Relaxed point defects in WS2IAg (P2/c)

Each is one defect in a periodic cell, named by the atoms that it adds and removes. Nearby atoms may have rearranged, and its site needn't be the most stable one. Unless it was free, the lattice is the bulk crystal's, which may come from another functional.

One interstitial H atom (Ag16HI16S32W16, charge +1), loosely relaxed in r2SCAN+rVV10:
81
Lattice="0.3417 6.3537 -5.5463 0.3417 -6.3537 -5.5463 -27.0713 0 -0.1038" pbc="T T T"
S -21.726 -0.799 -10.443
Ag -16.642 0.527 -9.978
Ag -9.366 -0.164 -9.438
I -18.223 -1.591 -9.117
S -4.135 -0.796 -9.056
S -1.03 -0.799 -8.867
S -1.027 2.377 -8.871
W -23.393 -0.804 -8.694
W -23.4 2.375 -8.69
I -14.399 1.529 -8.642
I -11.656 -1.484 -8.264
W -2.642 -2.387 -8.033
W -2.64 0.791 -8.033
S -25.003 -2.391 -7.857
S -25.005 0.783 -7.855
I -7.54 1.387 -7.806
S -21.895 -2.39 -7.664
S -21.903 0.785 -7.672
S -21.903 3.959 -7.662
Ag -16.404 -3.032 -7.281
Ag -16.405 -0.116 -7.266
Ag -16.497 2.826 -7.259
H -13.252 4.715 -7.006
Ag -9.797 0.062 -6.655
Ag -9.654 3.081 -6.698
Ag -9.827 -2.84 -6.61
S -4.311 -2.389 -6.288
S -4.299 0.786 -6.279
S -4.296 3.961 -6.292
S -1.201 -5.566 -6.095
I -18.683 -4.396 -6.139
S -1.2 -2.389 -6.096
S -1.199 0.786 -6.094
I -18.654 1.266 -6.102
S -1.197 3.966 -6.095
W -23.564 -5.566 -5.919
W -23.563 -2.388 -5.918
W -23.56 0.787 -5.918
W -23.565 3.965 -5.917
I -14.697 4.761 -5.867
I -14.547 -1.57 -5.666
I -11.647 -4.853 -5.516
I -11.819 1.683 -5.397
W -2.811 -3.977 -5.263
W -2.81 -0.803 -5.259
W -2.806 2.377 -5.259
W -2.811 5.553 -5.26
I -7.712 4.63 -5.226
S -25.176 -3.977 -5.085
S -25.172 -0.8 -5.084
S -25.173 2.375 -5.083
S -25.175 5.554 -5.085
S -22.077 -3.975 -4.885
S -22.062 -0.801 -4.894
S -22.068 2.379 -4.889
I -8.011 -1.494 -4.821
Ag -16.754 -2.981 -4.475
Ag -16.875 2.72 -4.471
Ag -16.734 -0.137 -4.441
Ag -9.67 -3.629 -3.943
Ag -9.86 0.404 -3.858
Ag -9.831 3.285 -3.853
S -4.474 -3.972 -3.517
S -4.476 -0.798 -3.51
S -4.478 2.379 -3.516
S -1.369 -0.796 -3.322
S -1.371 2.379 -3.319
W -23.733 -0.804 -3.146
W -23.733 2.374 -3.143
I -14.738 1.637 -2.998
I -18.659 -1.576 -2.852
I -11.981 -1.699 -2.71
W -2.976 -2.387 -2.49
W -2.983 0.79 -2.487
S -25.348 -2.389 -2.309
S -25.344 0.785 -2.312
S -22.239 0.783 -2.122
I -8.102 1.746 -2.081
Ag -16.878 0.352 -1.664
Ag -10.013 -0.28 -1.154
S -4.649 0.786 -0.738

One interstitial H atom (Ag16HI16S32W16, charge -1), loosely relaxed in r2SCAN+rVV10:
81
Lattice="0.3417 6.3537 -5.5463 0.3417 -6.3537 -5.5463 -27.0713 0 -0.1038" pbc="T T T"
S -21.751 -0.745 -10.426
Ag -16.41 0.322 -10.097
Ag -9.679 0.006 -9.548
I -18.329 -1.643 -9.045
S -4.116 -0.728 -9.019
S -1.006 -0.734 -8.839
S -1.005 2.447 -8.835
I -12.05 -1.499 -8.741
W -23.418 -0.751 -8.678
W -23.422 2.427 -8.675
I -14.558 1.685 -8.437
W -2.616 -2.319 -7.999
W -2.608 0.854 -7.994
S -25.027 -2.339 -7.842
S -25.03 0.836 -7.842
S -21.927 0.837 -7.655
S -21.923 -2.339 -7.647
S -21.927 4.012 -7.646
I -7.891 0.948 -7.488
Ag -16.45 -3.119 -7.37
Ag -16.47 -0.203 -7.358
Ag -16.74 3.317 -7.358
Ag -10.341 -0.418 -6.801
Ag -9.656 3.012 -6.664
Ag -9.236 -3.03 -6.649
S -4.296 -5.496 -6.251
S -4.286 -2.319 -6.255
S -4.284 0.855 -6.25
S -4.289 4.029 -6.258
I -18.612 1.415 -6.206
S -1.184 -5.497 -6.057
I -18.677 -4.578 -6.124
S -1.181 -2.322 -6.057
S -1.175 0.853 -6.055
S -1.182 4.036 -6.064
W -23.587 -5.513 -5.904
W -23.59 -2.336 -5.903
W -23.59 0.842 -5.905
W -23.589 4.018 -5.901
I -14.551 -1.63 -5.766
I -14.93 4.808 -5.784
I -11.817 -4.719 -5.656
H -10.171 -1.8 -5.655
I -7.897 4.9 -5.373
I -11.804 1.545 -5.346
W -2.796 -3.909 -5.222
W -2.792 -0.733 -5.222
W -2.787 2.444 -5.229
W -2.797 5.622 -5.227
S -25.199 -3.926 -5.069
S -25.199 -0.747 -5.069
S -25.198 2.429 -5.066
S -25.198 5.607 -5.069
S -22.099 -3.923 -4.871
S -22.099 -0.744 -4.884
S -22.094 2.43 -4.875
Ag -16.676 -3.114 -4.566
Ag -16.655 -0.098 -4.563
Ag -16.694 2.83 -4.603
I -7.298 -2.371 -4.34
Ag -9.65 -0.55 -4.111
Ag -9.914 -3.504 -3.914
Ag -10.089 3.427 -3.902
S -4.451 -3.92 -3.471
S -4.456 -0.721 -3.474
S -4.452 2.45 -3.484
I -18.906 -1.533 -3.393
S -1.35 -0.731 -3.285
S -1.348 2.447 -3.288
W -23.759 -0.751 -3.131
W -23.758 2.426 -3.129
I -14.833 1.473 -2.967
I -8.138 1.625 -2.824
I -11.9 -1.751 -2.565
W -2.964 -2.321 -2.457
W -2.958 0.861 -2.45
S -25.371 -2.337 -2.293
S -25.367 0.838 -2.295
S -22.264 0.835 -2.108
Ag -17.071 0.037 -1.796
Ag -10.112 0.163 -1.364

One interstitial H atom (Ag16HI16S32W16, atomic moments summing to 0.8 μB), relaxed in r2SCAN+rVV10:
81
Lattice="0.3417 6.3537 -5.5463 0.3417 -6.3537 -5.5463 -27.0713 0 -0.1038" pbc="T T T"
S -21.769 -0.738 -10.426
Ag -16.499 0.302 -10.062
Ag -9.564 -0.021 -9.672
I -18.379 -1.703 -9.026
S -4.1 -0.737 -9.048
S -0.994 -0.736 -8.863
S -0.994 2.438 -8.86
I -11.951 -1.412 -8.686
W -23.437 -0.743 -8.677
W -23.444 2.434 -8.673
I -14.66 1.686 -8.382
W -2.599 -2.325 -8.028
W -2.602 0.849 -8.023
S -25.047 -2.331 -7.843
S -25.049 0.843 -7.842
S -21.946 0.845 -7.655
S -21.942 -2.332 -7.646
I -7.784 1.09 -7.621
S -21.948 4.019 -7.644
Ag -16.549 -3.243 -7.34
Ag -16.518 -0.31 -7.345
Ag -16.794 3.423 -7.312
Ag -10.175 -0.241 -6.925
Ag -9.24 -2.986 -6.498
Ag -9.67 3.021 -6.504
S -4.277 -5.503 -6.278
S -4.263 -2.327 -6.286
S -4.268 0.848 -6.273
S -4.267 4.023 -6.284
I -18.588 1.422 -6.235
S -1.166 -5.504 -6.082
S -1.164 -2.329 -6.086
S -1.163 0.849 -6.085
S -1.166 4.028 -6.088
I -18.753 -4.606 -6.05
W -23.607 -5.506 -5.904
W -23.612 -2.328 -5.903
W -23.61 0.85 -5.905
W -23.609 4.025 -5.899
I -11.554 -4.689 -5.797
I -14.614 -1.707 -5.76
H -10.199 -1.627 -5.749
I -14.933 4.854 -5.737
W -2.778 -3.916 -5.252
W -2.772 -0.74 -5.251
W -2.772 2.438 -5.253
I -7.768 4.764 -5.277
W -2.779 5.616 -5.253
I -11.672 1.468 -5.162
S -25.22 -3.918 -5.069
S -25.219 -0.739 -5.069
S -25.218 2.437 -5.067
S -25.217 5.615 -5.068
S -22.122 -3.913 -4.869
S -22.119 -0.737 -4.885
S -22.11 2.437 -4.875
Ag -16.705 -0.107 -4.556
Ag -16.727 2.84 -4.587
Ag -16.794 -3.099 -4.528
I -7.368 -2.053 -4.545
Ag -9.802 -0.582 -4.175
Ag -9.782 -3.53 -3.754
Ag -10.005 3.48 -3.728
S -4.438 -3.919 -3.502
S -4.425 -0.726 -3.497
S -4.438 2.443 -3.507
I -18.946 -1.465 -3.342
S -1.333 -0.736 -3.311
S -1.331 2.441 -3.315
W -23.78 -0.744 -3.131
W -23.777 2.434 -3.129
I -14.845 1.46 -2.981
I -11.952 -1.951 -2.614
I -8.183 1.57 -2.636
W -2.944 -2.327 -2.481
W -2.94 0.857 -2.474
S -25.391 -2.329 -2.292
S -25.387 0.846 -2.296
S -22.285 0.842 -2.109
Ag -17.11 0.107 -1.772
Ag -10.051 -0.244 -1.386
